Relaxed structures from a DFT study of interstitial N at the coincidence interface of Al3Sc(111) with Si-terminated 3C-SiC(111)

They can include metastable forms and reference structures, such as a clean host or a free molecule. Learned potentials proposed many of the starting structures, and made any amorphous part.

A periodic cell (Al81NSc27), relaxed in r2SCAN:
109
Lattice="12.2598 0 0 0 12.2598 0 0 0 12.2598" pbc="T T T"
Al 4.097 2.04 2.04
Al 8.176 2.041 2.039
Al 0.007 2.059 2.007
Al 2.049 4.088 2.04
Al 6.137 4.088 2.039
Al 10.224 4.088 2.04
Al 0.006 6.128 2.043
Al 4.097 6.128 2.039
Al 8.177 6.127 2.04
Al 2.051 8.167 2.039
Al 6.136 8.167 2.04
Al 10.225 8.168 2.04
Al 0.007 10.196 2.008
Al 4.097 10.214 2.039
Al 8.177 10.214 2.039
Al 2.068 12.257 2.008
Al 6.137 12.258 2.043
Al 10.204 12.258 2.008
Sc 0.006 12.258 3.968
Al 6.137 2.04 4.086
Al 2.063 2.053 4.066
Al 10.211 2.054 4.068
Sc 0.006 4.072 4.087
Sc 4.095 4.085 4.082
Sc 8.179 4.086 4.083
Al 2.049 6.127 4.086
Al 6.136 6.128 4.088
Al 10.223 6.128 4.086
Sc 0.007 8.184 4.087
Sc 4.095 8.169 4.082
Sc 8.179 8.17 4.082
Al 2.062 10.202 4.066
Al 6.136 10.214 4.087
Al 10.211 10.202 4.067
Sc 4.081 12.258 4.086
Sc 8.192 12.258 4.087
Al 0.004 2.017 6.128
Al 4.085 2.054 6.127
Al 8.189 2.054 6.128
Al 2.064 4.074 6.126
Al 6.136 4.08 6.127
Al 10.21 4.075 6.127
Al 0.007 6.128 6.127
Al 4.09 6.127 6.127
Al 8.183 6.128 6.127
Al 2.063 8.18 6.126
Al 6.137 8.174 6.127
Al 10.209 8.181 6.127
Al 0.009 10.238 6.126
Al 4.084 10.201 6.126
Al 8.188 10.2 6.127
N 0.007 12.257 6.127
Al 2.027 12.256 6.127
Al 6.136 12.257 6.127
Al 10.246 12.259 6.127
Al 6.137 2.041 8.167
Al 2.062 2.052 8.187
Al 10.211 2.053 8.187
Sc 0.007 4.071 8.167
Sc 4.094 4.085 8.172
Sc 8.178 4.086 8.172
Al 2.05 6.126 8.168
Al 6.137 6.127 8.166
Al 10.225 6.128 8.168
Sc 0.007 8.183 8.166
Sc 4.094 8.169 8.171
Sc 8.178 8.17 8.172
Al 2.062 10.201 8.186
Al 6.136 10.215 8.168
Al 10.21 10.202 8.187
Sc 4.081 12.257 8.167
Sc 8.192 12.257 8.168
Sc 0.007 12.257 8.286
Al 4.097 2.04 10.214
Al 8.176 2.041 10.214
Al 0.006 2.058 10.246
Al 2.049 4.087 10.214
Al 6.137 4.088 10.214
Al 10.223 4.088 10.214
Al 0.007 6.127 10.211
Al 4.096 6.128 10.214
Al 8.176 6.127 10.214
Al 2.05 8.167 10.214
Al 6.136 8.167 10.214
Al 10.224 8.167 10.214
Al 0.006 10.196 10.246
Al 4.097 10.214 10.214
Al 8.176 10.215 10.214
Al 2.069 12.257 10.246
Al 6.136 12.257 10.211
Al 10.205 12.258 10.246
Al 2.055 2.047 12.257
Al 6.137 2.044 12.257
Al 10.217 2.046 12.257
Sc 0.006 4.096 12.257
Sc 4.097 4.087 12.256
Sc 8.177 4.088 12.257
Al 2.053 6.128 12.257
Al 6.137 6.127 12.257
Al 10.22 6.127 12.257
Sc 0.007 8.159 12.256
Sc 4.096 8.167 12.257
Sc 8.176 8.168 12.257
Al 2.056 10.209 12.256
Al 6.136 10.211 12.257
Al 10.218 10.208 12.257
Sc 0.007 12.257 12.257
Sc 4.106 12.258 12.257
Sc 8.167 12.257 12.256

A periodic cell (Al81NSc27), relaxed in r2SCAN:
109
Lattice="12.2598 0 0 0 12.2598 0 0 0 12.2598" pbc="T T T"
Al 6.125 2.042 0
Al 6.144 -0.001 2.03
Al 4.11 2.042 2.033
Al 8.173 2.042 2.037
Al 12.121 2.097 1.98
Al 2.04 4.113 2.03
Al 6.124 4.078 2.036
Al 10.198 4.112 2.045
Al 4.075 6.13 2.035
Al 8.158 6.131 2.034
Al 12.253 6.149 2.03
Al 2.039 8.18 2.037
Al 6.127 8.165 2.034
Al 10.206 8.175 2.032
Al 4.108 10.205 2.045
Al 8.168 10.209 2.032
Al 12.25 10.213 2.008
Al 2.094 12.145 1.99
Al 10.204 12.256 2.007
N 1.165 1.189 2.885
Al 6.146 2.048 4.08
Al 10.204 2.07 4.083
Sc 4.082 4.086 4.08
Sc 8.163 4.097 4.084
Sc 12.23 4.164 4.104
Al 2.044 6.15 4.08
Al 6.127 6.131 4.077
Al 10.201 6.146 4.087
Sc 4.091 8.168 4.084
Sc 8.164 8.168 4.078
Sc 12.254 8.182 4.081
Al 2.066 10.214 4.084
Al 6.144 10.205 4.088
Al 10.195 10.202 4.082
Sc 4.166 12.231 4.108
Sc 8.175 12.256 4.082
Sc 12.245 12.252 4.086
Al 2.091 2.084 4.193
Al 4.109 2.033 6.134
Al 8.171 2.046 6.128
Al 12.252 2.068 6.126
Al 2.03 4.107 6.131
Al 6.124 4.089 6.127
Al 10.2 4.1 6.134
Al 4.085 6.128 6.128
Al 8.164 6.133 6.13
Al 12.245 6.147 6.131
Al 2.042 8.175 6.126
Al 6.13 8.168 6.128
Al 10.205 8.178 6.128
Al 4.095 10.204 6.135
Al 8.173 10.21 6.128
Al 12.252 10.202 6.135
Al 6.144 12.248 6.133
Al 2.065 12.258 6.124
Al 10.197 12.256 6.137
Sc 8.163 -0.001 8.17
Al 2.037 2.042 8.16
Al 6.127 2.045 8.174
Al 10.206 2.046 8.162
Sc 4.08 4.086 8.165
Sc 8.164 4.088 8.17
Sc 12.25 4.097 8.169
Al 2.041 6.13 8.172
Al 6.123 6.126 8.17
Al 10.204 6.134 8.169
Sc 4.083 8.168 8.169
Sc 8.163 8.168 8.171
Sc 12.256 8.169 8.168
Al 2.042 10.211 8.162
Al 6.129 10.209 8.17
Al 10.205 10.21 8.159
Sc 4.092 12.254 8.17
Sc 12.253 12.255 8.157
Al 2.043 0 10.188
Al 6.125 0 10.208
Al 4.072 2.042 10.206
Al 8.16 2.045 10.206
Al 12.255 2.048 10.187
Al 2.037 4.078 10.206
Al 6.12 4.081 10.213
Al 10.207 4.089 10.209
Al 4.075 6.125 10.213
Al 8.164 6.127 10.21
Al 12.256 6.131 10.207
Al 2.04 8.166 10.207
Al 6.121 8.168 10.211
Al 10.205 8.168 10.204
Al 4.085 10.211 10.208
Al 8.162 10.209 10.205
Al 12.247 10.206 10.191
Al 10.201 12.25 10.19
Al 2.041 2.046 12.219
Al 10.197 2.034 12.227
Sc 12.252 4.089 12.249
Al 10.206 6.13 12.247
Sc 8.163 8.167 12.249
Sc 12.251 8.168 12.243
Al 2.029 10.206 12.23
Al 6.124 10.211 12.248
Al 10.199 10.204 12.237
Sc 12.228 12.233 12.171
Sc 4.081 12.258 12.249
Sc 8.161 12.255 12.241
Sc 4.076 4.082 12.256
Sc 8.167 4.086 12.253
Al 2.037 6.13 12.258
Al 6.12 6.125 12.258
Sc 4.08 8.172 12.254

A periodic cell (Al72C52NSc24Si52), relaxed in r2SCAN with the first 42 atoms held:
201
Lattice="11.5584 0 0 -5.7792 10.0099 0 -5.7792 3.3366 24.418" pbc="T T T"
Si -1.353 5.386 20.948
Si -3.546 7.731 20.938
Si -0.467 8.432 20.938
Si -5.741 10.021 20.948
Si -2.613 10.748 20.938
Si 0.468 11.504 20.948
Si 0.934 3.042 20.951
Si 4.047 3.822 20.981
Si -4.425 4.646 20.951
Si 1.764 6.127 20.981
Si -6.657 6.952 20.981
Si 2.645 9.213 20.951
Si -7.988 12.307 20.989
C -3.136 5.917 21.523
C -0.034 6.62 21.521
C -5.331 8.262 21.521
C -2.209 8.97 21.458
C 0.899 9.693 21.523
C -4.389 11.3 21.523
C -1.26 12.028 21.521
C -0.912 3.6 21.637
C 2.263 4.311 21.634
C -6.189 5.163 21.634
C 3.079 7.427 21.634
C -7.508 10.533 21.637
C -9.764 12.778 21.637
Sc -5.177 3.928 23.545
Al -2.055 3.921 23.535
Sc 0.688 4.052 23.545
Al -0.542 6.639 23.52
Al -5.061 8.692 23.52
Sc -7.916 8.92 23.545
Al -6.658 11.362 23.535
Al -9.471 11.628 23.535
Al -1.023 11.58 23.52
Al 3.391 4.073 23.639
Al -6.547 6.259 23.639
Al -3.393 6.317 23.55
Al 2.309 6.569 23.639
Al 0.681 9.271 23.55
Al -3.914 11.323 23.55
Sc -2.209 8.97 23.655
Al 5.037 1.491 1.448
Al -0.757 6.443 1.447
Al -5.128 8.987 1.445
Al -0.745 1.424 1.517
Al 2.146 1.419 1.455
Al 7.855 1.476 1.518
Sc 0.726 3.889 1.46
Al -2.181 4.012 1.517
Al 3.622 3.969 1.515
Sc 6.508 4.053 1.462
Al 2.099 6.43 1.513
Al -3.621 6.517 1.452
Al 4.989 6.521 1.512
Sc -2.208 8.976 1.49
Al 0.626 8.987 1.454
Sc 3.475 8.979 1.458
Al 0.689 2.297 3.837
Sc 3.582 2.299 3.818
Sc 9.347 2.312 3.809
Al -0.756 4.806 3.845
Al 2.138 4.802 3.847
Al 7.912 4.828 3.836
Al -2.208 7.313 3.842
Sc 0.667 7.311 3.813
Al 3.556 7.314 3.849
Sc 6.465 7.332 3.81
Al -3.658 9.82 3.841
Al -0.76 9.821 3.845
Al 2.105 9.821 3.84
Al 5.004 9.815 3.842
Al 6.46 2.323 3.855
Al 5.018 4.826 3.855
Al 5.007 3.148 6.231
Al -0.769 3.164 6.168
Al 2.134 3.159 6.207
Al 7.884 3.154 6.182
Sc 3.558 5.647 6.226
Sc -2.226 5.673 6.216
Al 0.668 5.659 6.202
Al 6.445 5.651 6.2
Al 2.127 8.148 6.201
Al -3.658 8.164 6.202
Al -0.765 8.151 6.205
Al 5.021 8.157 6.191
Sc 0.67 10.64 6.232
Sc -5.08 10.672 6.215
Al -2.204 10.663 6.21
Al 3.572 10.655 6.171
Al -0.732 1.521 8.499
Al 7.9 1.458 8.512
Al -2.252 4.008 8.5
Sc 0.634 4.028 8.544
Al 5.033 6.519 8.513
Sc 3.627 9.025 8.543
Al 2.155 1.538 8.627
Al 5.019 1.48 8.62
Al 3.555 4.032 8.639
Sc 6.424 3.969 8.609
Al -3.678 6.502 8.592
Al -0.791 6.5 8.589
Al 2.115 6.485 8.594
Al -5.067 9.044 8.57
Sc -2.211 8.995 8.558
Al 0.698 8.959 8.624
Sc -2.203 2.334 10.695
Al 3.462 7.375 10.814
Al 6.536 2.176 10.946
Al -0.926 4.831 10.927
Al 2.065 4.836 10.946
Al -2.287 7.317 10.949
Al -6.401 10.011 10.903
Sc 3.677 2.347 11.041
Al 0.675 2.457 10.977
Al -3.739 4.743 11
Sc 0.597 7.238 11.013
Sc -5.081 7.439 10.951
Al -0.696 9.748 10.952
Al 2.252 9.778 10.995
Al -3.577 9.946 10.957
Al 4.985 4.827 11.078
N 4.78 6.572 11.831
Si -2.208 2.281 13.4
Si 0.889 3.021 13.448
Si -1.272 5.346 13.441
Si 1.819 6.129 13.431
Si -3.484 7.644 13.419
Si -0.441 8.531 13.421
Si -5.824 9.95 13.433
Si -2.727 10.717 13.425
Si 0.455 11.581 13.444
Si 4.016 3.849 13.458
Si -4.387 4.605 13.467
Si 4.874 6.834 13.539
Si 2.66 9.246 13.457
C 4.416 2.025 14.01
C 0.035 6.689 14
C -5.322 8.135 14.006
C 7.566 2.818 14.101
C -0.856 3.569 14.097
C 2.234 4.338 14.067
C 5.365 5.089 14.123
C -3.043 5.876 14.076
C 3.128 7.42 14.077
C -2.216 8.962 14.058
C 0.886 9.779 14.073
C -7.559 10.487 14.105
C -4.474 11.229 14.07
Si 0.027 6.677 15.936
Si -5.31 8.172 15.941
Si -1.347 12.04 15.944
Si -3.989 2.802 15.972
Si -0.875 3.576 15.966
Si 2.229 4.351 15.965
Si 5.354 5.088 15.994
Si -3.075 5.875 15.964
Si 3.127 7.427 15.971
Si -2.211 8.963 15.953
Si 0.901 9.757 15.963
Si -7.544 10.502 15.971
Si -4.456 11.261 15.959
C -1.753 7.172 16.547
C -3.993 9.467 16.546
C -0.884 10.253 16.548
C 2.663 2.55 16.555
C 5.777 3.296 16.577
C -2.654 4.082 16.578
C 0.457 4.879 16.561
C 3.57 5.625 16.58
C -4.867 6.381 16.565
C 1.355 7.95 16.559
C -7.084 8.697 16.566
C 2.241 11.018 16.58
C -6.216 11.792 16.578
Si -1.767 7.172 18.444
Si -3.985 9.482 18.443
Si -0.875 10.245 18.445
Si 2.681 2.551 18.456
Si 5.786 3.297 18.467
Si -2.656 4.082 18.463
Si 0.447 4.876 18.458
Si 3.569 5.629 18.474
Si -4.875 6.4 18.461
Si 1.347 7.939 18.459
Si -7.081 8.711 18.46
Si 2.245 11.02 18.464
Si -6.215 11.797 18.463
C -3.551 7.684 19.036
C -0.425 8.446 19.036
C -2.65 10.773 19.034
C 0.892 3.085 19.064
C 4.017 3.836 19.083
C -4.443 4.583 19.066
C -1.339 5.368 19.054
C 1.793 6.141 19.082
C -6.658 6.914 19.082
C 2.704 9.222 19.065
C -5.761 10.014 19.054
C 0.474 11.516 19.057
C -7.988 12.303 19.091

A periodic cell (Al72C52NSc24Si52), relaxed in r2SCAN with the first 42 atoms held:
201
Lattice="11.5584 0 0 -5.7792 10.0099 0 -5.7792 3.3366 24.418" pbc="T T T"
Si -1.353 5.386 20.948
Si -3.546 7.731 20.938
Si -0.467 8.432 20.938
Si -5.741 10.021 20.948
Si -2.613 10.748 20.938
Si 0.468 11.504 20.948
Si 0.934 3.042 20.951
Si 4.047 3.822 20.981
Si -4.425 4.646 20.951
Si 1.764 6.127 20.981
Si -6.657 6.952 20.981
Si 2.645 9.213 20.951
Si -7.988 12.307 20.989
C -3.136 5.917 21.523
C -0.034 6.62 21.521
C -5.331 8.262 21.521
C -2.209 8.97 21.458
C 0.899 9.693 21.523
C -4.389 11.3 21.523
C -1.26 12.028 21.521
C -0.912 3.6 21.637
C 2.263 4.311 21.634
C -6.189 5.163 21.634
C 3.079 7.427 21.634
C -7.508 10.533 21.637
C -9.764 12.778 21.637
Sc -5.177 3.928 23.545
Al -2.055 3.921 23.535
Sc 0.688 4.052 23.545
Al -0.542 6.639 23.52
Al -5.061 8.692 23.52
Sc -7.916 8.92 23.545
Al -6.658 11.362 23.535
Al -9.471 11.628 23.535
Al -1.023 11.58 23.52
Al 3.391 4.073 23.639
Al -6.547 6.259 23.639
Al -3.393 6.317 23.55
Al 2.309 6.569 23.639
Al 0.681 9.271 23.55
Al -3.914 11.323 23.55
Sc -2.209 8.97 23.655
Al 5.06 1.502 1.444
Al -3.598 6.528 1.45
Al -0.735 6.453 1.44
Al -5.106 8.998 1.447
Al -0.721 1.433 1.517
Al 2.168 1.429 1.451
Al 7.88 1.488 1.514
Sc 0.749 3.897 1.458
Al -2.159 4.022 1.515
Al 3.644 3.98 1.511
Sc 6.53 4.064 1.458
Al 2.122 6.439 1.512
Al 5.014 6.534 1.505
Sc -2.185 8.987 1.485
Al 0.65 8.997 1.45
Sc 3.499 8.99 1.456
Al 0.734 2.315 3.836
Sc 3.627 2.322 3.808
Al 6.508 2.345 3.842
Sc 9.396 2.333 3.807
Al -0.712 4.825 3.844
Al 5.062 4.848 3.846
Al 7.957 4.849 3.834
Al -2.166 7.33 3.836
Sc 0.709 7.328 3.802
Al 3.6 7.332 3.845
Sc 6.505 7.35 3.809
Al -3.616 9.841 3.833
Al -0.716 9.841 3.83
Al 2.154 9.839 3.829
Al 5.047 9.835 3.844
Al 2.176 4.82 3.851
Al -0.693 3.196 6.178
Al 2.196 3.191 6.201
Al 5.084 3.178 6.204
Al 7.968 3.177 6.171
Sc -2.16 5.704 6.226
Al 0.745 5.69 6.202
Sc 3.643 5.679 6.23
Al 6.519 5.68 6.203
Al -3.599 8.189 6.183
Al -0.696 8.182 6.176
Al 2.204 8.175 6.178
Al 5.092 8.182 6.204
Sc -5.01 10.692 6.219
Al -2.14 10.695 6.177
Sc 0.744 10.673 6.205
Al 3.647 10.682 6.166
Al -0.65 1.548 8.502
Al 8.001 1.489 8.499
Al -2.154 4.045 8.516
Al 2.244 6.517 8.549
Sc -2.163 9.041 8.478
Sc 3.707 9.029 8.543
Al 5.089 1.52 8.555
Al 2.219 1.569 8.616
Al 3.66 4.021 8.606
Sc 6.533 3.973 8.553
Sc 0.739 4.084 8.574
Al -3.611 6.532 8.613
Al 5.121 6.514 8.607
Al -0.727 6.557 8.605
Al -5.003 9.05 8.595
Al 0.781 9.008 8.557
Sc -2.102 2.368 10.707
Al -0.605 9.865 10.773
Al 6.63 2.206 10.939
Al -0.813 4.898 10.947
Sc 0.861 7.318 10.873
Al 3.753 7.314 10.919
Al 2.385 9.838 10.947
Al -6.347 9.994 10.916
Al -3.512 9.968 10.922
Sc 3.756 2.355 11.02
Al 0.778 2.494 10.981
Al -3.672 4.778 11.01
Al 5.106 4.838 10.97
Al 2.268 4.893 10.984
Sc -5 7.447 11.02
Al -2.147 7.456 11.022
N -0.675 8.348 11.855
Si -2.242 2.271 13.403
Si 3.975 3.864 13.434
Si -4.409 4.593 13.447
Si 1.755 6.116 13.443
Si 4.858 6.893 13.424
Si 2.613 9.227 13.43
Si -5.836 9.956 13.437
Si -2.746 10.699 13.43
Si 0.416 11.562 13.438
Si 0.861 3.006 13.455
Si -1.294 5.324 13.475
Si -3.499 7.635 13.457
Si -0.497 8.436 13.557
C 4.387 2.029 13.992
C 3.089 7.411 14.049
C -5.331 8.152 14.004
C 7.532 2.8 14.096
C -0.885 3.547 14.11
C 2.199 4.329 14.07
C 5.329 5.112 14.051
C -3.074 5.855 14.092
C -0.006 6.651 14.101
C -2.248 8.95 14.12
C 0.835 9.741 14.056
C -7.593 10.469 14.09
C -4.491 11.221 14.075
Si -5.334 8.165 15.942
Si -1.367 12.04 15.935
Si -4.014 2.793 15.966
Si -0.897 3.559 15.977
Si 2.206 4.34 15.967
Si 5.325 5.102 15.956
Si -3.1 5.861 15.976
Si 0.003 6.64 15.986
Si 3.109 7.415 15.955
Si -2.246 8.957 15.99
Si 0.878 9.742 15.958
Si -7.568 10.488 15.961
Si -4.475 11.251 15.964
C 2.646 2.541 16.555
C 5.755 3.304 16.557
C -2.677 4.068 16.583
C 0.44 4.852 16.588
C 3.55 5.62 16.567
C -4.894 6.377 16.558
C -1.781 7.158 16.574
C 1.339 7.937 16.564
C -7.106 8.687 16.558
C -4.021 9.461 16.564
C -0.903 10.251 16.552
C 2.218 11.007 16.572
C -6.237 11.776 16.579
Si -0.885 10.245 18.446
Si 2.671 2.545 18.457
Si 5.772 3.3 18.456
Si -2.67 4.075 18.466
Si 0.437 4.86 18.471
Si 3.558 5.625 18.467
Si -4.892 6.395 18.458
Si -1.783 7.164 18.458
Si 1.339 7.934 18.46
Si -7.095 8.705 18.457
Si -4.003 9.478 18.453
Si 2.231 11.014 18.46
Si -6.228 11.787 18.464
C -3.567 7.679 19.041
C -0.434 8.443 19.037
C -2.66 10.768 19.036
C 0.883 3.073 19.069
C 4.007 3.833 19.079
C -4.455 4.581 19.065
C -1.35 5.36 19.06
C 1.785 6.134 19.083
C -6.67 6.91 19.081
C 2.694 9.219 19.066
C -5.775 10.008 19.058
C 0.464 11.518 19.054
C -7.999 12.297 19.091

A periodic cell (Al72C52NSc24Si52), relaxed in r2SCAN with the first 42 atoms held:
201
Lattice="11.5584 0 0 -5.7792 10.0099 0 -5.7792 3.3366 24.418" pbc="T T T"
Si -1.353 5.386 20.948
Si -3.546 7.731 20.938
Si -0.467 8.432 20.938
Si -5.741 10.021 20.948
Si -2.613 10.748 20.938
Si 0.468 11.504 20.948
Si 0.934 3.042 20.951
Si 4.047 3.822 20.981
Si -4.425 4.646 20.951
Si 1.764 6.127 20.981
Si -6.657 6.952 20.981
Si 2.645 9.213 20.951
Si -7.988 12.307 20.989
C -3.136 5.917 21.523
C -0.034 6.62 21.521
C -5.331 8.262 21.521
C -2.209 8.97 21.458
C 0.899 9.693 21.523
C -4.389 11.3 21.523
C -1.26 12.028 21.521
C -0.912 3.6 21.637
C 2.263 4.311 21.634
C -6.189 5.163 21.634
C 3.079 7.427 21.634
C -7.508 10.533 21.637
C -9.764 12.778 21.637
Sc -5.177 3.928 23.545
Al -2.055 3.921 23.535
Sc 0.688 4.052 23.545
Al -0.542 6.639 23.52
Al -5.061 8.692 23.52
Sc -7.916 8.92 23.545
Al -6.658 11.362 23.535
Al -9.471 11.628 23.535
Al -1.023 11.58 23.52
Al 3.391 4.073 23.639
Al -6.547 6.259 23.639
Al -3.393 6.317 23.55
Al 2.309 6.569 23.639
Al 0.681 9.271 23.55
Al -3.914 11.323 23.55
Sc -2.209 8.97 23.655
Al 5.003 1.46 1.45
Al -5.169 8.951 1.44
Al -0.785 1.394 1.513
Al 2.106 1.39 1.453
Al 7.815 1.443 1.514
Sc 0.687 3.861 1.462
Al 3.583 3.941 1.515
Al -2.218 3.983 1.519
Sc 6.472 4.022 1.462
Al -0.8 6.413 1.453
Al 2.057 6.398 1.512
Al -3.658 6.483 1.458
Al 4.947 6.485 1.524
Sc -2.251 8.946 1.488
Sc 3.435 8.945 1.46
Al 0.585 8.953 1.453
Al 0.61 2.236 3.835
Sc 3.506 2.239 3.815
Sc 9.267 2.248 3.804
Al -0.838 4.748 3.843
Al 7.836 4.768 3.839
Al -2.287 7.25 3.843
Sc 0.59 7.25 3.818
Sc 6.386 7.271 3.817
Al 4.921 9.75 3.845
Al -3.738 9.758 3.835
Al -0.838 9.759 3.84
Al 2.026 9.756 3.836
Al 6.382 2.266 3.851
Al 2.06 4.745 3.857
Al 4.94 4.768 3.864
Al 3.477 7.25 3.866
Al -0.892 3.064 6.16
Al 2.011 3.064 6.195
Al 4.892 3.052 6.215
Al 7.773 3.055 6.179
Sc -2.339 5.579 6.224
Al 0.556 5.568 6.198
Al 6.329 5.559 6.213
Al -3.776 8.067 6.202
Al -0.876 8.057 6.206
Al 2.015 8.053 6.219
Al 4.904 8.059 6.22
Sc 0.551 10.545 6.226
Al 3.454 10.544 6.164
Sc -5.196 10.565 6.208
Al -2.318 10.567 6.19
Sc 3.447 5.555 6.273
Al 7.749 1.323 8.518
Al -0.927 1.386 8.45
Al -2.41 3.893 8.502
Sc 0.455 3.915 8.499
Sc -2.339 8.885 8.531
Al 1.982 1.4 8.584
Al 4.855 1.35 8.599
Sc 6.281 3.828 8.578
Al 3.379 3.882 8.649
Al -3.833 6.382 8.614
Al -0.941 6.399 8.607
Al 1.951 6.384 8.623
Al 4.874 6.369 8.62
Al 0.554 8.844 8.633
Al -5.218 8.899 8.596
Sc 3.472 8.866 8.587
Sc -2.409 2.172 10.712
Al 0.416 2.129 10.76
Al 6.319 2.034 10.926
Al -1.126 4.729 10.899
Al -2.467 7.229 10.931
Al -3.778 9.737 10.893
Sc 3.37 2.209 11.002
Al -3.922 4.648 10.972
Al 1.891 4.721 10.995
Al 4.793 4.672 10.969
Al 3.436 7.142 11.025
Sc -5.289 7.256 10.981
Al -0.865 9.647 10.965
Al 2.099 9.602 11.008
Al -6.614 9.792 10.972
Sc 0.451 7.117 11.065
N 1.539 3.091 11.872
Si -2.118 2.334 13.397
Si -1.227 5.389 13.414
Si 4.919 6.927 13.449
Si -3.454 7.672 13.419
Si -0.396 8.581 13.425
Si -2.662 10.74 13.427
Si 0.526 11.62 13.445
Si 1.06 3.095 13.534
Si 4.091 3.893 13.46
Si -4.347 4.645 13.457
Si 1.874 6.179 13.457
Si 2.698 9.303 13.452
Si -5.765 9.995 13.456
C 4.481 2.067 14.024
C 0.078 6.735 13.977
C -5.263 8.196 14.027
C 7.635 2.863 14.098
C -0.745 3.611 14.059
C 2.329 4.412 14.125
C 5.413 5.152 14.086
C -3.001 5.904 14.069
C 3.165 7.476 14.074
C -2.176 8.988 14.061
C 0.929 9.822 14.082
C -7.505 10.531 14.104
C -4.414 11.279 14.079
Si -0.818 3.608 15.949
Si 0.061 6.708 15.931
Si -5.276 8.2 15.949
Si -1.303 12.071 15.945
Si -3.942 2.834 15.966
Si 2.294 4.401 15.995
Si 5.391 5.137 15.975
Si -3.038 5.9 15.957
Si 3.17 7.46 15.972
Si -2.178 8.988 15.955
Si 0.935 9.787 15.965
Si -7.504 10.534 15.973
Si -4.41 11.286 15.97
C -1.72 7.194 16.544
C 2.704 2.581 16.564
C 5.818 3.334 16.565
C -2.605 4.107 16.566
C 0.5 4.912 16.559
C 3.618 5.667 16.595
C -4.832 6.41 16.563
C 1.387 7.976 16.555
C -7.051 8.727 16.568
C -3.957 9.493 16.553
C -0.852 10.277 16.551
C 2.277 11.046 16.579
C -6.176 11.822 16.576
Si -1.746 7.186 18.443
Si -3.964 9.498 18.448
Si -0.855 10.261 18.445
Si 2.705 2.568 18.461
Si 5.811 3.318 18.459
Si -2.629 4.098 18.457
Si 0.469 4.895 18.458
Si 3.598 5.652 18.482
Si -4.853 6.416 18.46
Si 1.367 7.954 18.457
Si -7.061 8.729 18.462
Si 2.265 11.037 18.464
Si -6.193 11.816 18.462
C -3.533 7.696 19.035
C -0.408 8.458 19.035
C -2.632 10.787 19.037
C 0.91 3.1 19.064
C 4.038 3.852 19.083
C -4.421 4.597 19.062
C -1.32 5.381 19.053
C 1.813 6.155 19.083
C -6.636 6.931 19.086
C 2.72 9.236 19.065
C -5.744 10.029 19.054
C 0.491 11.532 19.055
C -7.97 12.317 19.09
